Relaxed crystal structures

Rb2PbO2 (P-1), relaxed in r2SCAN+rVV10:
{"group": "P-1", "cell": {"a": 7.515, "b": 7.693, "c": 10.284, "alpha": 84.5, "beta": 70.19, "gamma": 60.94}, "sites": [["Rb", "2i", 0.0671, 0.4478, 0.1739], ["Rb", "2i", 0.0681, 0.9398, 0.1829], ["Rb", "2i", 0.2415, 0.2606, 0.4959], ["Rb", "2i", 0.3897, 0.5723, 0.8655], ["Pb", "2i", 0.3046, 0.7103, 0.4705], ["Pb", "2i", 0.4051, 0.0572, 0.8687], ["O", "2i", 0.0704, 0.2129, 0.9773], ["O", "2i", 0.1986, 0.594, 0.3518], ["O", "2i", 0.3398, 0.4869, 0.6272], ["O", "2i", 0.4951, 0.8068, 0.0089]]}

K2PbO2 (P-1), relaxed in r2SCAN+rVV10:
{"group": "P-1", "cell": {"a": 7.276, "b": 7.439, "c": 9.831, "alpha": 84.54, "beta": 69.8, "gamma": 61.16}, "sites": [["K", "2i", 0.0677, 0.4502, 0.1693], ["K", "2i", 0.0772, 0.9291, 0.1758], ["K", "2i", 0.236, 0.2696, 0.4954], ["K", "2i", 0.3942, 0.5701, 0.8637], ["Pb", "2i", 0.2954, 0.7191, 0.4764], ["Pb", "2i", 0.4019, 0.0596, 0.8635], ["O", "2i", 0.0575, 0.2175, 0.9839], ["O", "2i", 0.1909, 0.5984, 0.3488], ["O", "2i", 0.3377, 0.4771, 0.6323], ["O", "2i", 0.4983, 0.7978, 0.0081]]}

Ac2O2Te (I4/mmm), relaxed in r2SCAN+rVV10:
{"group": "I4/mmm", "cell": {"a": 4.24, "c": 13.533}, "sites": [["Ac", "4e", 0, 0, 0.3434], ["O", "4d", 0, 0.5, 0.25], ["Te", "2a", 0, 0, 0]]}
